Relaxed structures from a DFT study of interstitial Cu at the 90° Shockley partial in Ge (Fd-3m)

They can include metastable forms and reference structures, such as a clean host or a free molecule. Learned potentials proposed many of the starting structures, and made any amorphous part.

The defect in the dipole's cell (CuGe576, charge -3), relaxed in r2SCAN:
577
Lattice="19.6782 -19.7375 0.0104 21.9969 19.7375 -0.0297 0 0 16.0607" pbc="T T T"
Ge 20.517 -16.854 0.02
Ge 22.796 -16.015 0.016
Ge 15.738 -13.57 0.02
Ge 22.701 -13.557 0.014
Ge 18.054 -12.738 0.021
Ge 24.978 -12.688 0.011
Ge 11.006 -10.309 0.015
Ge 18.02 -10.272 0.017
Ge 24.949 -10.247 0.008
Ge 20.34 -9.451 0.015
Ge 20.366 -6.99 0.017
Ge 27.267 -6.987 0
Ge 15.723 -6.159 0.008
Ge 22.687 -6.164 0.014
Ge 29.573 -6.179 0.02
Ge 8.613 -6.146 0.003
Ge 15.824 -3.689 0.007
Ge 22.784 -3.704 0.022
Ge 29.597 -3.735 0.025
Ge 3.833 -2.878 0.013
Ge 18.196 -2.88 0.01
Ge 25.106 -2.878 0.015
Ge 18.512 -0.428 0.01
Ge 25.396 -0.423 -0.004
Ge 1.165 0.419 0.042
Ge 20.842 0.419 -0.002
Ge 28.17 2.815 -0.017
Ge 35.533 2.812 0.011
Ge 21.149 2.87 0
Ge 14.358 3.02 0.012
Ge 30.608 3.557 0.027
Ge 23.494 3.701 0.003
Ge 37.832 3.703 0.003
Ge 16.661 3.764 -0.001
Ge 30.643 6.064 0.008
Ge 16.723 6.2 -0.001
Ge 23.611 6.163 -0.004
Ge 32.993 6.92 -0.01
Ge 19.028 7.008 -0.007
Ge 25.953 6.973 0
Ge 25.984 9.443 -0.009
Ge 19.049 9.456 -0.008
Ge 14.462 10.262 0.011
Ge 21.353 10.282 -0.013
Ge 28.317 10.258 0.001
Ge 14.437 12.694 0.038
Ge 21.318 12.739 -0.018
Ge 28.291 12.736 -0.016
Ge 23.623 13.563 -0.019
Ge 23.527 16.024 -0.02
Ge 18.903 16.836 -0.018
Ge 31.913 -2.975 0.122
Ge 3.521 -0.412 0.084
Ge 7.954 0.454 0.063
Ge 13.922 0.642 0.271
Ge 32.496 -0.644 0.676
Ge 11.602 0.651 1.297
Ge 34.801 -0.628 1.728
Ge 11.043 3.004 1.835
Ge 12.193 -6.084 1.947
Ge 12.233 -3.58 1.868
Ge 8.72 7.073 1.936
Ge 17.058 -16.857 2.027
Ge 19.349 -16.015 2.028
Ge 19.239 -13.558 2.024
Ge 26.129 -13.523 2.002
Ge 14.503 -12.799 2.026
Ge 21.54 -12.731 2.021
Ge 14.5 -10.303 2.014
Ge 21.503 -10.275 2.018
Ge 28.379 -10.244 1.983
Ge 16.836 -9.465 2.027
Ge 30.692 -9.488 2
Ge 9.837 -9.441 2.023
Ge 23.804 -9.437 2.019
Ge 30.682 -7.07 2.007
Ge 16.868 -6.985 2.027
Ge 23.828 -6.987 2.019
Ge 9.843 -6.934 2.007
Ge 19.21 -6.17 2.027
Ge 26.136 -6.166 2.01
Ge 5.035 -3.689 2.025
Ge 19.311 -3.704 2.031
Ge 26.222 -3.714 2.016
Ge 35.22 -3.02 2.001
Ge 21.654 -2.875 2.027
Ge 28.533 -2.911 2.048
Ge 7.355 -2.828 2.037
Ge 14.67 -2.813 1.995
Ge 21.913 -0.417 2.023
Ge 28.757 -0.448 1.987
Ge 17.486 0.424 2.041
Ge 24.26 0.416 1.994
Ge 39.404 0.42 1.999
Ge 4.275 2.887 2.015
Ge 17.721 2.879 2.01
Ge 24.639 2.863 2.006
Ge 34.171 3.522 2.003
Ge 20.04 3.707 2.011
Ge 27.033 3.659 2.011
Ge 6.517 3.773 1.98
Ge 13.272 3.902 1.992
Ge 34.16 6.044 1.995
Ge 27.121 6.134 2.006
Ge 20.149 6.165 2.002
Ge 13.3 6.308 2.004
Ge 29.488 6.917 2.032
Ge 15.611 7.037 2.006
Ge 22.468 6.996 2.003
Ge 29.507 9.421 2.005
Ge 15.613 9.464 2.014
Ge 22.501 9.458 1.998
Ge 17.906 10.284 2
Ge 24.823 10.28 1.997
Ge 17.869 12.727 1.996
Ge 24.798 12.747 1.992
Ge 20.157 13.556 1.993
Ge 27.119 13.579 1.994
Ge 20.058 16.006 1.987
Ge 22.337 16.847 1.988
Ge 22.045 19.31 2.005
Ge 32.973 -6.28 2.085
Ge 32.951 -3.858 2.127
Ge 15.176 -0.384 2.081
Ge 4.69 0.438 2.088
Ge 31.702 2.752 2.102
Ge 7.099 -0.354 2.191
Ge 31.066 0.348 2.374
Ge 11.748 -0.359 3.599
Ge 35.799 0.35 3.814
Ge 11.126 -2.765 3.906
Ge 38.203 -0.438 3.938
Ge 9.892 3.859 3.859
Ge 9.876 6.281 3.92
Ge 20.522 -16.851 4.034
Ge 22.799 -16.009 4.033
Ge 15.73 -13.587 4.026
Ge 22.695 -13.558 4.028
Ge 18.049 -12.751 4.03
Ge 24.98 -12.724 4.02
Ge 11.005 -10.31 4.025
Ge 18.02 -10.284 4.027
Ge 24.94 -10.281 4.02
Ge 20.341 -9.46 4.027
Ge 27.232 -9.461 4
Ge 13.332 -9.435 4.015
Ge 20.371 -6.998 4.026
Ge 27.232 -7.034 4.014
Ge 13.347 -6.931 3.986
Ge 29.542 -6.302 4.013
Ge 22.689 -6.164 4.026
Ge 8.679 -6.062 4.025
Ge 15.706 -6.132 4.034
Ge 29.563 -3.897 4.028
Ge 36.334 -3.772 4.034
Ge 22.79 -3.707 4.024
Ge 15.779 -3.65 4.039
Ge 8.672 -3.541 4.013
Ge 3.803 -2.885 4.025
Ge 18.17 -2.865 4.043
Ge 25.11 -2.882 4.021
Ge 3.491 -0.421 4.033
Ge 25.334 -0.425 4.006
Ge 1.166 0.425 4.016
Ge 27.654 0.376 3.984
Ge 28.158 2.808 4.041
Ge 35.498 2.819 3.978
Ge 14.297 2.913 3.975
Ge 21.156 2.872 4.019
Ge 7.629 3.017 4.013
Ge 16.609 3.712 4.012
Ge 23.503 3.703 4.015
Ge 37.817 3.682 3.994
Ge 16.705 6.163 4.008
Ge 23.618 6.169 4.008
Ge 32.997 6.92 4.012
Ge 19.011 6.989 4.008
Ge 25.962 6.985 4.009
Ge 12.163 7.076 4.011
Ge 19.039 9.44 4.003
Ge 12.154 9.494 4.018
Ge 26 9.461 4.002
Ge 14.47 10.244 4.03
Ge 21.343 10.274 4.006
Ge 28.339 10.291 4.007
Ge 21.31 12.73 4.001
Ge 28.338 12.785 3.994
Ge 16.722 13.524 4.014
Ge 23.613 13.555 3.998
Ge 23.507 16.012 3.995
Ge 18.903 16.846 3.993
Ge 18.475 -0.411 4.099
Ge 20.836 0.419 4.06
Ge 14.034 0.453 4.058
Ge 30.602 3.573 4.14
Ge 30.643 6.075 4.069
Ge 14.451 12.664 4.057
Ge 31.798 -3.009 4.153
Ge 8.065 0.629 4.294
Ge 31.226 -0.655 4.666
Ge 10.371 0.642 5.335
Ge 28.926 -0.64 5.788
Ge 34.927 -0.45 5.927
Ge 10.928 2.984 5.865
Ge 17.024 -16.867 6.038
Ge 19.326 -16.03 6.04
Ge 19.227 -13.569 6.041
Ge 26.126 -13.508 6.041
Ge 14.555 -12.748 6.036
Ge 21.531 -12.741 6.038
Ge 14.527 -10.27 6.02
Ge 21.493 -10.284 6.037
Ge 28.385 -10.254 6.003
Ge 23.795 -9.454 6.028
Ge 30.685 -9.456 6.035
Ge 9.837 -9.449 6.036
Ge 16.858 -9.449 6.034
Ge 16.886 -6.979 6.029
Ge 23.814 -7.006 6.033
Ge 30.678 -7.037 6.044
Ge 9.842 -6.943 6.028
Ge 19.227 -6.167 6.035
Ge 26.119 -6.199 6.024
Ge 12.188 -6.093 6.01
Ge 26.177 -3.761 6.031
Ge 5.02 -3.711 6.018
Ge 19.335 -3.706 6.033
Ge 12.214 -3.591 5.978
Ge 28.482 -3.02 6.015
Ge 21.68 -2.873 6.036
Ge 35.169 -2.92 6.017
Ge 7.321 -2.826 6.011
Ge 21.974 -0.421 6.045
Ge 24.309 0.422 6.036
Ge 39.36 0.408 5.954
Ge 4.279 2.899 6.028
Ge 17.7 2.874 6.027
Ge 24.634 2.874 6.026
Ge 13.236 3.748 5.994
Ge 20.03 3.702 6.022
Ge 27.008 3.682 6.03
Ge 34.32 3.658 6.025
Ge 6.526 3.795 6.041
Ge 34.232 6.135 6.015
Ge 13.269 6.194 6.004
Ge 20.142 6.163 6.017
Ge 27.112 6.152 6.022
Ge 15.581 6.982 6.017
Ge 22.466 6.988 6.017
Ge 29.466 6.961 6.046
Ge 8.734 7.052 5.956
Ge 15.602 9.417 6.027
Ge 22.499 9.449 6.012
Ge 29.497 9.447 6.021
Ge 17.897 10.252 6.013
Ge 24.821 10.268 6.011
Ge 17.871 12.695 6.009
Ge 24.793 12.734 6.003
Ge 20.151 13.559 6.006
Ge 27.11 13.561 6.001
Ge 20.057 16.017 6.006
Ge 22.341 16.852 6.004
Ge 22.051 19.32 5.984
Ge 32.982 -6.27 6.067
Ge 32.952 -3.85 6.113
Ge 14.622 -2.816 6.072
Ge 6.817 -0.386 6.119
Ge 4.519 0.432 6.062
Ge 17.3 0.431 6.103
Ge 31.993 2.797 6.115
Ge 14.879 -0.346 6.201
Ge 32.64 0.387 6.326
Ge 10.229 -0.388 7.609
Ge 10.848 -2.801 7.913
Ge 27.951 0.341 7.907
Ge 36.023 0.365 7.939
Ge 9.892 3.845 7.906
Ge 20.515 -16.855 8.047
Ge 22.794 -16.016 8.044
Ge 22.7 -13.558 8.044
Ge 24.977 -12.69 8.04
Ge 11.009 -10.304 8.046
Ge 18.022 -10.271 8.047
Ge 24.948 -10.248 8.039
Ge 13.343 -9.457 8.03
Ge 20.343 -9.45 8.046
Ge 27.248 -9.428 8.012
Ge 13.372 -6.969 8.003
Ge 20.373 -6.987 8.047
Ge 27.266 -6.989 8.031
Ge 15.724 -6.158 8.038
Ge 22.697 -6.16 8.045
Ge 8.613 -6.146 8.034
Ge 36.316 -3.78 8.011
Ge 8.527 -3.668 8.021
Ge 15.825 -3.688 8.038
Ge 22.801 -3.698 8.046
Ge 3.832 -2.879 8.042
Ge 18.196 -2.878 8.041
Ge 25.132 -2.872 8.04
Ge 18.511 -0.426 8.04
Ge 25.515 -0.428 7.979
Ge 38.34 -0.432 7.995
Ge 20.842 0.42 8.027
Ge 28.212 2.811 7.995
Ge 35.529 2.807 8.031
Ge 7.676 2.92 8.023
Ge 21.15 2.871 8.03
Ge 14.357 3.021 8.044
Ge 23.498 3.701 8.035
Ge 37.829 3.698 8.032
Ge 16.659 3.767 8.033
Ge 30.652 6.084 8.033
Ge 16.721 6.203 8.032
Ge 23.611 6.163 8.027
Ge 9.867 6.267 7.964
Ge 33.002 6.927 8.023
Ge 12.164 7.046 8.007
Ge 19.026 7.01 8.026
Ge 25.954 6.972 8.033
Ge 25.984 9.442 8.023
Ge 12.157 9.468 8.019
Ge 19.047 9.458 8.026
Ge 14.468 10.235 8.031
Ge 21.351 10.285 8.019
Ge 28.317 10.258 8.034
Ge 14.448 12.657 8.048
Ge 21.316 12.742 8.014
Ge 28.291 12.737 8.016
Ge 16.721 13.518 8.005
Ge 23.622 13.565 8.012
Ge 23.526 16.025 8.01
Ge 18.894 16.839 8.012
Ge 15.737 -13.573 8.051
Ge 18.054 -12.739 8.051
Ge 29.573 -6.191 8.05
Ge 29.611 -3.748 8.055
Ge 3.514 -0.414 8.103
Ge 1.156 0.418 8.055
Ge 7.955 0.453 8.094
Ge 30.625 3.587 8.056
Ge 31.925 -2.999 8.155
Ge 13.918 0.644 8.304
Ge 32.452 -0.629 8.564
Ge 11.6 0.652 9.331
Ge 34.753 -0.628 9.8
Ge 12.232 -3.581 9.899
Ge 11.042 3.005 9.867
Ge 26.127 -13.523 10.032
Ge 14.502 -10.304 10.044
Ge 21.506 -10.273 10.049
Ge 28.374 -10.246 10.016
Ge 30.681 -9.482 10.038
Ge 23.808 -9.434 10.05
Ge 9.843 -6.935 10.038
Ge 26.144 -6.161 10.043
Ge 12.193 -6.085 9.978
Ge 26.232 -3.709 10.05
Ge 35.189 -3.027 10.037
Ge 14.67 -2.813 10.026
Ge 21.951 -0.419 10.026
Ge 24.321 0.404 9.983
Ge 39.409 0.419 10.01
Ge 4.272 2.887 10.044
Ge 17.72 2.882 10.042
Ge 24.657 2.855 10.027
Ge 34.179 3.515 10.032
Ge 27.055 3.636 10.033
Ge 20.04 3.708 10.041
Ge 6.514 3.772 10.01
Ge 13.27 3.902 10.025
Ge 34.165 6.038 10.027
Ge 27.131 6.118 10.028
Ge 20.148 6.165 10.032
Ge 13.299 6.308 10.038
Ge 15.61 7.039 10.04
Ge 22.468 6.996 10.033
Ge 8.717 7.072 9.968
Ge 29.509 9.417 10.037
Ge 15.613 9.465 10.048
Ge 22.501 9.458 10.028
Ge 17.904 10.288 10.032
Ge 24.823 10.28 10.028
Ge 17.865 12.733 10.028
Ge 24.797 12.747 10.023
Ge 20.154 13.561 10.023
Ge 27.117 13.579 10.025
Ge 20.054 16.011 10.018
Ge 22.335 16.848 10.016
Ge 22.047 19.312 10.019
Ge 17.058 -16.858 10.055
Ge 19.348 -16.014 10.057
Ge 19.24 -13.556 10.055
Ge 14.506 -12.801 10.058
Ge 21.541 -12.729 10.051
Ge 16.838 -9.464 10.057
Ge 9.839 -9.444 10.056
Ge 30.673 -7.063 10.051
Ge 16.871 -6.984 10.056
Ge 23.834 -6.984 10.051
Ge 32.983 -6.338 10.083
Ge 19.214 -6.169 10.055
Ge 32.947 -3.942 10.144
Ge 5.033 -3.689 10.055
Ge 19.32 -3.702 10.057
Ge 21.667 -2.874 10.051
Ge 28.545 -2.905 10.071
Ge 7.353 -2.828 10.068
Ge 28.798 -0.453 10.061
Ge 15.176 -0.384 10.111
Ge 4.682 0.437 10.113
Ge 17.485 0.426 10.07
Ge 31.712 2.746 10.11
Ge 29.494 6.911 10.065
Ge 7.093 -0.354 10.219
Ge 31.111 0.339 10.337
Ge 11.747 -0.36 11.631
Ge 35.887 0.353 11.848
Ge 11.126 -2.765 11.937
Ge 32.766 -0.685 11.896
Ge 9.89 3.861 11.89
Ge 13.333 -9.437 12.046
Ge 27.242 -9.44 12.032
Ge 27.254 -7.007 12.049
Ge 13.348 -6.932 12.016
Ge 8.67 -3.541 12.043
Ge 25.342 -0.422 12.023
Ge 38.271 -0.419 11.989
Ge 1.162 0.426 12.04
Ge 35.507 2.815 12.013
Ge 14.298 2.912 12.005
Ge 21.162 2.869 12.043
Ge 7.627 3.018 12.043
Ge 16.608 3.716 12.044
Ge 23.511 3.695 12.036
Ge 37.82 3.684 12.025
Ge 16.704 6.168 12.043
Ge 23.622 6.162 12.033
Ge 9.875 6.284 11.951
Ge 32.999 6.911 12.045
Ge 19.012 6.989 12.038
Ge 25.967 6.974 12.032
Ge 12.162 7.081 12.043
Ge 19.038 9.441 12.033
Ge 26.002 9.454 12.028
Ge 21.342 10.275 12.036
Ge 28.34 10.286 12.038
Ge 21.308 12.731 12.03
Ge 28.338 12.782 12.025
Ge 16.72 13.54 12.045
Ge 23.611 13.556 12.028
Ge 23.506 16.014 12.024
Ge 18.909 16.859 12.024
Ge 20.522 -16.849 12.064
Ge 22.8 -16.006 12.063
Ge 15.737 -13.586 12.058
Ge 22.698 -13.554 12.058
Ge 18.053 -12.747 12.061
Ge 24.984 -12.716 12.051
Ge 11.007 -10.316 12.056
Ge 18.023 -10.282 12.058
Ge 24.948 -10.27 12.052
Ge 20.343 -9.458 12.057
Ge 20.373 -6.996 12.056
Ge 22.691 -6.162 12.056
Ge 29.559 -6.222 12.056
Ge 8.678 -6.063 12.055
Ge 15.707 -6.132 12.062
Ge 29.566 -3.792 12.093
Ge 36.332 -3.752 12.066
Ge 22.797 -3.705 12.052
Ge 15.783 -3.65 12.067
Ge 31.854 -2.988 12.137
Ge 3.802 -2.884 12.054
Ge 18.176 -2.865 12.068
Ge 25.117 -2.88 12.058
Ge 3.487 -0.419 12.06
Ge 18.489 -0.412 12.117
Ge 20.856 0.415 12.069
Ge 27.662 0.361 12.066
Ge 14.035 0.452 12.088
Ge 28.164 2.792 12.075
Ge 30.648 6.054 12.1
Ge 12.155 9.5 12.051
Ge 14.47 10.253 12.066
Ge 14.451 12.674 12.091
Ge 30.61 3.545 12.167
Ge 8.06 0.629 12.324
Cu 30.898 -0.592 13.239
Ge 10.368 0.642 13.364
Ge 10.928 2.984 13.894
Ge 14.527 -10.27 14.05
Ge 28.388 -10.247 14.032
Ge 12.188 -6.093 14.039
Ge 5.019 -3.71 14.048
Ge 12.216 -3.591 14.007
Ge 7.32 -2.825 14.041
Ge 28.777 -0.571 14.02
Ge 34.953 -0.416 13.98
Ge 39.408 0.415 14.003
Ge 13.236 3.748 14.023
Ge 20.034 3.698 14.047
Ge 34.235 6.127 14.048
Ge 13.271 6.193 14.032
Ge 20.145 6.16 14.044
Ge 22.469 6.984 14.043
Ge 8.735 7.057 13.986
Ge 22.501 9.446 14.039
Ge 17.897 10.254 14.043
Ge 24.823 10.265 14.038
Ge 17.87 12.697 14.035
Ge 24.793 12.732 14.031
Ge 20.152 13.559 14.037
Ge 27.11 13.561 14.031
Ge 20.06 16.016 14.033
Ge 22.343 16.853 14.035
Ge 22.079 19.323 14.03
Ge 17.03 -16.865 14.071
Ge 19.33 -16.028 14.073
Ge 19.229 -13.568 14.072
Ge 26.127 -13.505 14.071
Ge 14.555 -12.748 14.066
Ge 21.531 -12.742 14.069
Ge 21.49 -10.288 14.067
Ge 9.836 -9.453 14.065
Ge 23.79 -9.459 14.06
Ge 16.857 -9.448 14.064
Ge 30.685 -9.441 14.063
Ge 16.885 -6.979 14.059
Ge 23.804 -7.016 14.064
Ge 30.681 -7.017 14.074
Ge 9.842 -6.945 14.058
Ge 19.226 -6.167 14.064
Ge 26.104 -6.21 14.057
Ge 32.982 -6.246 14.106
Ge 26.158 -3.783 14.074
Ge 32.957 -3.824 14.134
Ge 19.335 -3.706 14.062
Ge 28.427 -2.963 14.082
Ge 21.679 -2.874 14.064
Ge 35.178 -2.897 14.053
Ge 14.624 -2.817 14.1
Ge 21.965 -0.421 14.068
Ge 4.513 0.433 14.094
Ge 17.312 0.428 14.127
Ge 24.293 0.42 14.053
Ge 4.278 2.9 14.058
Ge 17.704 2.872 14.054
Ge 24.63 2.871 14.055
Ge 34.318 3.65 14.058
Ge 27.004 3.681 14.055
Ge 6.525 3.797 14.071
Ge 27.111 6.149 14.051
Ge 29.468 6.948 14.075
Ge 15.578 6.992 14.052
Ge 15.598 9.431 14.066
Ge 29.498 9.438 14.051
Ge 6.813 -0.385 14.15
Ge 14.887 -0.347 14.228
Ge 31.994 2.776 14.153
Ge 32.626 0.371 14.457
Ge 10.228 -0.388 15.638
Ge 10.849 -2.801 15.942
Ge 9.893 3.847 15.935
Ge 27.25 -9.425 16.043
Ge 13.371 -6.97 16.033
Ge 36.326 -3.786 16.033
Ge 38.378 -0.434 16.034
Ge 27.752 0.37 15.998
Ge 36.08 0.383 15.979
Ge 9.869 6.269 15.992
Ge 12.166 7.047 16.033
Ge 12.16 9.47 16.04
Ge 16.724 13.516 16.035
Ge 13.34 -9.46 16.059
Ge 8.528 -3.668 16.051
Ge 7.677 2.921 16.052
